Relaxed surfaces of MoO3 (P213)

Miller indices refer to the conventional cell with roughly a = 10.4 Å. A slab's termination, or an adsorbate's site, needn't be the most stable one. Unless it was free, the lattice is the bulk crystal's, which may come from another functional.

A (100) slab with H added as an adsorbate (HMo16O48, net moment 1 μB), relaxed in r2SCAN with the first 20 atoms held:
65
Lattice="10.3298 0 0 0 10.3298 0 0 0 25.0742" pbc="T T F"
O 2.003 0.146 5.826
O 0.162 2.06 6.036
O 9.059 8.87 6.159
O 2.739 5.393 6.256
O 6.953 6.953 6.337
O 2.792 2.693 6.701
Mo 1.374 1.273 6.896
Mo 3.41 4.272 7.302
O 5.214 4.895 7.341
Mo 6.4 6.262 7.76
Mo 9.274 9.143 7.797
O 0.211 0.085 7.995
O 2.767 0.73 8.557
O 4.662 2.592 8.616
O 9.738 7.626 8.62
O 7.696 9.573 8.586
O 7.832 5.669 8.703
O 0.817 2.577 8.763
O 2.636 4.587 8.85
O 5.737 7.538 8.751
O 0.152 5.077 9.532
O 5.249 10.292 9.465
Mo 4.012 1.349 9.594
Mo 1.285 3.561 10.083
Mo 9.134 6.198 10.073
Mo 6.621 9.055 10.158
O 7.796 7.749 10.478
O 2.751 2.527 10.57
O 5.336 1.958 11.297
O 0.215 7.079 11.314
O 3.356 10.277 11.297
O 7.158 10.271 11.302
O 0.149 3.236 11.407
O 2.108 5.168 11.441
O 8.58 5.268 11.418
O 5.246 8.391 11.35
O 7.942 2.637 12.042
O 2.716 7.719 12.286
Mo 1.443 6.434 12.404
Mo 6.542 1.629 12.51
Mo 4.058 9.243 12.472
Mo 9.311 3.824 13.057
O 5.261 10.321 13.161
O 0.197 5.193 13.305
O 7.877 0.495 13.774
O 6.051 2.501 13.925
O 9.895 2.513 13.986
O 0.703 7.844 14.042
O 2.72 9.76 13.99
O 7.992 4.351 14.077
O 2.739 5.819 14.139
O 4.697 7.736 14.079
O 5.454 5.045 14.774
Mo 4.214 6.303 14.921
Mo 1.363 9.164 14.964
O 0.132 0.181 15.323
Mo 8.647 0.764 15.316
Mo 6.679 3.757 15.761
O 8.071 2.354 15.954
O 7.955 9.965 16.344
O 2 8.528 16.415
O 5.453 3.012 16.642
O 3.898 6.673 16.687
O 7.331 4.89 16.814
H 3.214 7.353 16.896

A (100) slab with H added as an adsorbate (HMo16O48, net moment 1 μB), relaxed in r2SCAN with the first 20 atoms held:
65
Lattice="10.3298 0 0 0 10.3298 0 0 0 25.0742" pbc="T T F"
O 2.003 0.146 5.826
O 0.162 2.06 6.036
O 9.059 8.87 6.159
O 2.739 5.393 6.256
O 6.953 6.953 6.337
O 2.792 2.693 6.701
Mo 1.374 1.273 6.896
Mo 3.41 4.272 7.302
O 5.214 4.895 7.341
Mo 6.4 6.262 7.76
Mo 9.274 9.143 7.797
O 0.211 0.085 7.995
O 2.767 0.73 8.557
O 4.662 2.592 8.616
O 9.738 7.626 8.62
O 7.696 9.573 8.586
O 7.832 5.669 8.703
O 0.817 2.577 8.763
O 2.636 4.587 8.85
O 5.737 7.538 8.751
O 5.273 10.267 9.369
O 0.102 5.093 9.463
Mo 4.078 1.283 9.554
Mo 9.199 6.176 10.03
Mo 1.369 3.474 10.121
Mo 6.619 9.013 10.217
O 7.809 7.726 10.486
O 2.762 2.474 10.613
O 5.323 1.888 11.227
O 7.206 10.314 11.245
O 1.988 5.169 11.348
O 8.562 5.217 11.326
O 0.105 7.053 11.252
O 5.296 8.459 11.33
O 3.36 10.273 11.271
O 0.158 3.215 11.365
O 7.919 2.668 11.954
O 2.632 7.724 12.097
Mo 6.554 1.608 12.438
Mo 1.392 6.417 12.412
Mo 3.875 9.164 12.469
Mo 9.208 3.831 13.011
O 0.086 5.21 13.207
O 5.272 0.036 13.275
O 7.881 0.539 13.7
O 6.032 2.48 13.838
O 9.835 2.543 13.943
O 4.628 7.76 13.902
O 0.548 7.924 13.854
O 7.913 4.372 14.03
O 2.514 5.915 14.011
O 2.707 9.754 13.998
H 5.083 0.244 14.199
O 5.33 4.951 14.605
Mo 4.125 6.295 14.771
Mo 1.234 9.17 14.874
O 0.073 0.239 15.29
Mo 8.595 0.825 15.277
Mo 6.509 3.778 15.689
O 7.979 2.404 15.88
O 1.727 8.449 16.304
O 7.867 10.022 16.277
O 3.947 6.645 16.401
O 5.327 2.934 16.541
O 7.109 4.909 16.772

A (100) slab with H added as an adsorbate (HMo16O48, net moment 1 μB), relaxed in r2SCAN with the first 20 atoms held:
65
Lattice="10.3298 0 0 0 10.3298 0 0 0 25.0742" pbc="T T F"
O 2.003 0.146 5.826
O 0.162 2.06 6.036
O 9.059 8.87 6.159
O 2.739 5.393 6.256
O 6.953 6.953 6.337
O 2.792 2.693 6.701
Mo 1.374 1.273 6.896
Mo 3.41 4.272 7.302
O 5.214 4.895 7.341
Mo 6.4 6.262 7.76
Mo 9.274 9.143 7.797
O 0.211 0.085 7.995
O 2.767 0.73 8.557
O 4.662 2.592 8.616
O 9.738 7.626 8.62
O 7.696 9.573 8.586
O 7.832 5.669 8.703
O 0.817 2.577 8.763
O 2.636 4.587 8.85
O 5.737 7.538 8.751
O 5.282 10.255 9.356
O 0.105 5.093 9.462
Mo 4.083 1.274 9.553
Mo 9.204 6.18 10.035
Mo 1.377 3.484 10.109
Mo 6.626 9.029 10.211
O 7.804 7.729 10.479
O 2.765 2.487 10.604
O 5.34 1.931 11.191
O 0.104 7.065 11.23
O 3.406 10.291 11.243
O 2.022 5.211 11.34
O 8.558 5.217 11.322
O 7.196 10.293 11.253
O 0.179 3.237 11.378
O 5.277 8.449 11.354
O 7.939 2.689 11.946
O 2.637 7.775 12.087
Mo 1.458 6.494 12.367
Mo 6.533 1.708 12.457
Mo 4.051 9.336 12.545
Mo 9.26 3.874 12.989
O 5.267 0.097 13.134
O 0.097 5.228 13.2
O 7.781 0.614 13.734
O 5.978 2.646 13.778
O 0.542 7.987 13.796
O 2.627 9.874 13.84
O 9.832 2.577 13.955
O 7.929 4.434 14.011
O 2.473 5.969 14.027
O 4.531 7.905 13.968
O 5.309 5.126 14.644
Mo 4.05 6.402 14.827
Mo 1.21 9.264 14.785
O 0.019 0.282 15.256
Mo 8.546 0.907 15.291
Mo 6.677 4.048 15.582
O 7.941 2.471 15.921
O 1.793 8.565 16.194
O 7.86 10.099 16.319
O 5.328 3.1 16.518
O 3.872 6.698 16.466
O 7.291 5.16 16.65
H 5.577 2.33 17.042
